Relaxed structures: Fm-3m Cu(111) on P6/mmm YGa2(0001)

3 cells of Cu(111) on 1 of YGa2(0001), with [11-2] along [11-20]; the film is strained by −4.8% and −4.8% in the plane and +2.8% along its normal. The learned potential PET-MAD placed the film on the substrate, for up to three pairs of terminations. DFT then relaxed up to 6 Å on each side of the interface, with the rest of the substrate held and the rest of the film rigid, and the same atoms of each slab alone.

The interface (Cu18Ga6Y3), relaxed in r2SCAN+rVV10:
27
Lattice="4.1638 0 0 -2.0819 3.606 0 0 0 36" pbc="T T F"
Ga 2.077 1.198 6.559
Ga -0.004 2.399 6.565
Y 2.082 3.603 8.379
Ga 2.081 1.201 10.414
Ga -0.001 2.402 10.429
Y 2.081 3.604 12.416
Ga 0 2.402 14.435
Ga 2.081 1.2 14.539
Y 2.083 3.603 16.496
Cu 2.088 1.195 18.739
Cu 0.007 2.396 18.728
Cu -2.075 3.597 19.164
Cu -0.692 1.219 21.103
Cu 1.39 2.385 21.108
Cu -0.66 3.606 21.102
Cu 2.792 0.004 23.22
Cu 0.709 1.206 23.219
Cu -1.372 2.409 23.22
Cu 0.015 0.003 25.341
Cu 2.097 1.205 25.341
Cu 0.015 2.407 25.341
Cu -0.682 1.197 27.433
Cu 1.4 2.399 27.433
Cu -0.682 3.601 27.433
Cu 0.707 1.197 29.534
Cu -1.375 2.399 29.534
Cu 0.707 3.601 29.534

The strained slab of Fm-3m Cu(111) alone (Cu18), relaxed in r2SCAN+rVV10:
18
Lattice="4.1638 0 0 -2.0819 3.606 0 0 0 24" pbc="T T F"
Cu 0.016 0 6.689
Cu 2.098 1.202 6.689
Cu 0.016 2.404 6.689
Cu 1.404 0.001 8.808
Cu -0.678 1.203 8.808
Cu 1.404 2.405 8.808
Cu 2.794 0.004 10.922
Cu 0.712 1.206 10.922
Cu -1.37 2.408 10.922
Cu 2.097 1.2 13.045
Cu 0.016 2.402 13.045
Cu -2.066 3.604 13.045
Cu -0.682 1.192 15.137
Cu 1.4 2.395 15.137
Cu -0.682 3.596 15.137
Cu 0.707 1.192 17.238
Cu -1.375 2.394 17.238
Cu 0.707 3.596 17.238

The interface (Cu18Ga6Y3), relaxed in r2SCAN+rVV10:
27
Lattice="4.1638 0 0 -2.0819 3.606 0 0 0 35.84" pbc="T T F"
Y 2.074 3.603 6.615
Ga 2.079 1.2 8.511
Ga -0.002 2.401 8.517
Y 2.081 3.603 10.569
Ga 2.081 1.2 12.583
Ga 0 2.401 12.615
Y 2.081 3.604 14.65
Ga 2.082 1.201 16.564
Ga 0 2.402 16.558
Cu 0.692 1.198 18.748
Cu 2.775 2.399 18.749
Cu 0.691 3.602 18.749
Cu 0.001 0.001 20.863
Cu 2.083 1.202 20.872
Cu 0.001 2.404 20.872
Cu 1.394 0.006 22.989
Cu -0.69 1.21 22.989
Cu 1.392 2.409 22.992
Cu 2.786 0.015 25.117
Cu 0.704 1.218 25.117
Cu -1.378 2.42 25.117
Cu 0.007 0.008 27.209
Cu 2.089 1.21 27.209
Cu 0.007 2.412 27.209
Cu 1.395 0.008 29.309
Cu -0.686 1.21 29.309
Cu 1.395 2.412 29.309
